Relaxed structures: Fd-3m Si(110) on R-3m CaCN2(01-12)

1 cell of Si(110) on 1 of CaCN2(01-12), with [1-10] along [2-1-10]; the film is strained by −1.0% and −4.5% in the plane and +1.4% along its normal. The learned potential PET-MAD placed the film on the substrate, for up to three pairs of terminations. DFT then relaxed up to 6 Å on each side of the interface, with the rest of the substrate held and the rest of the film rigid, and the same atoms of each slab alone.

The interface (C7Ca7H2N14Si24), relaxed in r2SCAN+rVV10:
54
Lattice="3.6669 0 0 0 5.3789 0 0 0 57.6" pbc="T T F"
N 1.835 1.681 7.27
C 1.836 0.521 7.634
Ca 0.003 3.148 7.711
N 1.837 4.724 8.024
N 0 2.965 10.112
Ca 1.835 4.524 10.531
C 0 1.831 10.572
N 0.001 0.696 11.034
N 1.833 4.2 12.992
Ca 0 0.379 13.476
C 1.833 3.069 13.476
N 1.833 1.938 13.96
N 0 0.071 15.911
Ca 1.833 1.629 16.395
C 0 4.319 16.395
N 0 3.188 16.879
N 1.833 1.321 18.83
C 1.833 0.19 19.314
Ca 0 2.879 19.314
N 1.833 4.438 19.799
N 3.665 2.578 21.747
Ca 1.831 4.167 22.22
C 3.664 1.47 22.276
N 3.664 0.358 22.805
N 1.829 3.684 24.562
C 1.828 2.646 25.179
Ca 3.662 5.374 25.269
N 1.828 1.602 25.879
Si 3.66 3.686 27.662
Si 1.827 2.291 27.76
Si 1.826 0.814 29.593
Si 3.66 4.81 29.676
Si 1.826 2.127 31.562
Si 3.66 3.52 31.608
Si 1.827 0.836 33.535
Si 3.659 4.824 33.535
Si 1.826 2.135 35.483
Si 3.66 3.526 35.483
Si 1.827 0.836 37.431
Si 3.659 4.824 37.431
Si 1.826 2.135 39.379
Si 3.66 3.526 39.379
Si 1.827 0.836 41.327
Si 3.659 4.824 41.326
Si 1.826 2.135 43.274
Si 3.66 3.526 43.274
Si 1.829 0.836 45.215
Si 3.662 4.826 45.214
Si 1.829 2.138 47.155
Si 3.665 3.534 47.157
Si 1.831 0.839 49.093
Si 3.664 4.837 49.093
H 1.831 1.739 50.285
H 0.003 3.937 50.284

The strained slab of Fd-3m Si(110) alone (H2Si24), relaxed in r2SCAN+rVV10:
26
Lattice="3.6669 0 0 0 5.3789 0 0 0 36" pbc="T T F"
Si 3.649 3.82 6.553
Si 1.816 2.643 7.322
Si 3.65 4.84 8.721
Si 1.817 0.867 8.804
Si 3.65 3.583 10.72
Si 1.817 2.178 10.763
Si 1.817 0.869 12.699
Si 3.65 4.857 12.699
Si 1.816 2.168 14.646
Si 3.651 3.559 14.646
Si 1.817 0.869 16.594
Si 3.65 4.857 16.594
Si 1.816 2.168 18.542
Si 3.651 3.559 18.542
Si 1.817 0.869 20.49
Si 3.65 4.857 20.49
Si 1.816 2.168 22.438
Si 3.651 3.559 22.438
Si 1.82 0.869 24.379
Si 3.652 4.859 24.377
Si 1.819 2.171 26.318
Si 3.655 3.567 26.32
Si 1.822 0.872 28.256
Si 3.655 4.87 28.256
H 1.821 1.772 29.448
H 3.66 3.97 29.448
